Relaxed structures: Ca3SbBrCl2

In Ca3SbBrCl2, every Sb atom was replaced by As or Bi. Each began in the structure of Ca3SbBrCl2, and the atoms and the lattice relaxed within its symmetry.

Ca3SbBrCl2 (P4/mmm), relaxed in rVV10 (our DFT code):
{"group": "P4/mmm", "cell": {"a": 6.038, "c": 5.925}, "sites": [["Br", "1b", 0, 0, 0.5], ["Ca", "1c", 0.5, 0.5, 0], ["Ca", "2e", 0, 0.5, 0.5], ["Cl", "2f", 0, 0.5, 0], ["Sb", "1d", 0.5, 0.5, 0.5]]}

Ca3SbBrCl2 (P4/mmm), relaxed in GAM (VASP):
{"group": "P4/mmm", "cell": {"a": 6.137, "c": 5.995}, "sites": [["Br", "1b", 0, 0, 0.5], ["Ca", "1c", 0.5, 0.5, 0], ["Ca", "2e", 0, 0.5, 0.5], ["Cl", "2f", 0, 0.5, 0], ["Sb", "1d", 0.5, 0.5, 0.5]]}

Ca3SbBrCl2 (P4/mmm), relaxed in r2SCAN+D4 (our DFT code):
{"group": "P4/mmm", "cell": {"a": 6.013, "c": 5.907}, "sites": [["Br", "1b", 0, 0, 0.5], ["Ca", "1c", 0.5, 0.5, 0], ["Ca", "2e", 0, 0.5, 0.5], ["Cl", "2f", 0, 0.5, 0], ["Sb", "1d", 0.5, 0.5, 0.5]]}

Ca3SbBrCl2 (P4/mmm), relaxed in vdW-DF2 (SIESTA):
{"group": "P4/mmm", "cell": {"a": 6.151, "c": 6.023}, "sites": [["Br", "1b", 0, 0, 0.5], ["Ca", "1c", 0.5, 0.5, 0], ["Ca", "2e", 0, 0.5, 0.5], ["Cl", "2f", 0, 0.5, 0], ["Sb", "1d", 0.5, 0.5, 0.5]]}

Ca3AsBrCl2 (P4/mmm), relaxed in rVV10 (our DFT code):
{"group": "P4/mmm", "cell": {"a": 5.856, "c": 5.725}, "sites": [["As", "1d", 0.5, 0.5, 0.5], ["Br", "1b", 0, 0, 0.5], ["Ca", "1c", 0.5, 0.5, 0], ["Ca", "2e", 0, 0.5, 0.5], ["Cl", "2f", 0, 0.5, 0]]}

Ca3AsBrCl2 (P4/mmm), relaxed in GAM (VASP):
{"group": "P4/mmm", "cell": {"a": 5.947, "c": 5.785}, "sites": [["As", "1d", 0.5, 0.5, 0.5], ["Br", "1b", 0, 0, 0.5], ["Ca", "1c", 0.5, 0.5, 0], ["Ca", "2e", 0, 0.5, 0.5], ["Cl", "2f", 0, 0.5, 0]]}

Ca3AsBrCl2 (P4/mmm), relaxed in vdW-DF2 (SIESTA):
{"group": "P4/mmm", "cell": {"a": 5.97, "c": 5.822}, "sites": [["As", "1d", 0.5, 0.5, 0.5], ["Br", "1b", 0, 0, 0.5], ["Ca", "1c", 0.5, 0.5, 0], ["Ca", "2e", 0, 0.5, 0.5], ["Cl", "2f", 0, 0.5, 0]]}

Ca3BiBrCl2 (P4/mmm), unstable to distortion according to a learned potential, relaxed in PBEsol (VASP):
{"group": "P4/mmm", "cell": {"a": 6.024, "c": 5.924}, "sites": [["Bi", "1d", 0.5, 0.5, 0.5], ["Br", "1b", 0, 0, 0.5], ["Ca", "1c", 0.5, 0.5, 0], ["Ca", "2e", 0, 0.5, 0.5], ["Cl", "2f", 0, 0.5, 0]]}

Ca3BiBrCl2 (P4/mmm), unstable to distortion according to a learned potential, relaxed in rVV10 (our DFT code):
{"group": "P4/mmm", "cell": {"a": 6.092, "c": 5.982}, "sites": [["Bi", "1d", 0.5, 0.5, 0.5], ["Br", "1b", 0, 0, 0.5], ["Ca", "1c", 0.5, 0.5, 0], ["Ca", "2e", 0, 0.5, 0.5], ["Cl", "2f", 0, 0.5, 0]]}

Ca3BiBrCl2 (P4/mmm), unstable to distortion according to a learned potential, relaxed in GAM (VASP):
{"group": "P4/mmm", "cell": {"a": 6.212, "c": 6.077}, "sites": [["Bi", "1d", 0.5, 0.5, 0.5], ["Br", "1b", 0, 0, 0.5], ["Ca", "1c", 0.5, 0.5, 0], ["Ca", "2e", 0, 0.5, 0.5], ["Cl", "2f", 0, 0.5, 0]]}

Ca3BiBrCl2 (P4/mmm), unstable to distortion according to a learned potential, relaxed in r2SCAN+D4 (our DFT code):
{"group": "P4/mmm", "cell": {"a": 6.061, "c": 5.958}, "sites": [["Bi", "1d", 0.5, 0.5, 0.5], ["Br", "1b", 0, 0, 0.5], ["Ca", "1c", 0.5, 0.5, 0], ["Ca", "2e", 0, 0.5, 0.5], ["Cl", "2f", 0, 0.5, 0]]}

Ca3BiBrCl2 (P4/mmm), unstable to distortion according to a learned potential, relaxed in HSE06 (VASP):
{"group": "P4/mmm", "cell": {"a": 6.114, "c": 6.008}, "sites": [["Bi", "1d", 0.5, 0.5, 0.5], ["Br", "1b", 0, 0, 0.5], ["Ca", "1c", 0.5, 0.5, 0], ["Ca", "2e", 0, 0.5, 0.5], ["Cl", "2f", 0, 0.5, 0]]}

Ca3BiBrCl2 (P4/mmm), unstable to distortion according to a learned potential, relaxed in vdW-DF2 (SIESTA):
{"group": "P4/mmm", "cell": {"a": 6.204, "c": 6.082}, "sites": [["Bi", "1d", 0.5, 0.5, 0.5], ["Br", "1b", 0, 0, 0.5], ["Ca", "1c", 0.5, 0.5, 0], ["Ca", "2e", 0, 0.5, 0.5], ["Cl", "2f", 0, 0.5, 0]]}

Ca3AsBrCl2 (P4/mmm), held on the lattice of Ca3SbBrCl2, relaxed in r2SCAN (our DFT code):
{"group": "P4/mmm", "cell": {"a": 6.038, "c": 5.931}, "sites": [["As", "1d", 0.5, 0.5, 0.5], ["Br", "1b", 0, 0, 0.5], ["Ca", "1c", 0.5, 0.5, 0], ["Ca", "2e", 0, 0.5, 0.5], ["Cl", "2f", 0, 0.5, 0]]}

Ca3AsBrCl2 (P4/mmm), held on the lattice of Ca3SbBrCl2, relaxed in PBEsol (VASP):
{"group": "P4/mmm", "cell": {"a": 5.974, "c": 5.873}, "sites": [["As", "1d", 0.5, 0.5, 0.5], ["Br", "1b", 0, 0, 0.5], ["Ca", "1c", 0.5, 0.5, 0], ["Ca", "2e", 0, 0.5, 0.5], ["Cl", "2f", 0, 0.5, 0]]}

Ca3AsBrCl2 (P4/mmm), held on the lattice of Ca3SbBrCl2, relaxed in rVV10 (our DFT code):
{"group": "P4/mmm", "cell": {"a": 6.038, "c": 5.925}, "sites": [["As", "1d", 0.5, 0.5, 0.5], ["Br", "1b", 0, 0, 0.5], ["Ca", "1c", 0.5, 0.5, 0], ["Ca", "2e", 0, 0.5, 0.5], ["Cl", "2f", 0, 0.5, 0]]}

Ca3AsBrCl2 (P4/mmm), held on the lattice of Ca3SbBrCl2, relaxed in GAM (VASP):
{"group": "P4/mmm", "cell": {"a": 6.137, "c": 5.996}, "sites": [["As", "1d", 0.5, 0.5, 0.5], ["Br", "1b", 0, 0, 0.5], ["Ca", "1c", 0.5, 0.5, 0], ["Ca", "2e", 0, 0.5, 0.5], ["Cl", "2f", 0, 0.5, 0]]}

Ca3AsBrCl2 (P4/mmm), held on the lattice of Ca3SbBrCl2, relaxed in r2SCAN+D4 (our DFT code):
{"group": "P4/mmm", "cell": {"a": 6.013, "c": 5.907}, "sites": [["As", "1d", 0.5, 0.5, 0.5], ["Br", "1b", 0, 0, 0.5], ["Ca", "1c", 0.5, 0.5, 0], ["Ca", "2e", 0, 0.5, 0.5], ["Cl", "2f", 0, 0.5, 0]]}

Ca3AsBrCl2 (P4/mmm), held on the lattice of Ca3SbBrCl2, relaxed in HSE06 (VASP):
{"group": "P4/mmm", "cell": {"a": 6.063, "c": 5.954}, "sites": [["As", "1d", 0.5, 0.5, 0.5], ["Br", "1b", 0, 0, 0.5], ["Ca", "1c", 0.5, 0.5, 0], ["Ca", "2e", 0, 0.5, 0.5], ["Cl", "2f", 0, 0.5, 0]]}

Ca3AsBrCl2 (P4/mmm), held on the lattice of Ca3SbBrCl2, relaxed in vdW-DF2 (SIESTA):
{"group": "P4/mmm", "cell": {"a": 6.151, "c": 6.023}, "sites": [["As", "1d", 0.5, 0.5, 0.5], ["Br", "1b", 0, 0, 0.5], ["Ca", "1c", 0.5, 0.5, 0], ["Ca", "2e", 0, 0.5, 0.5], ["Cl", "2f", 0, 0.5, 0]]}
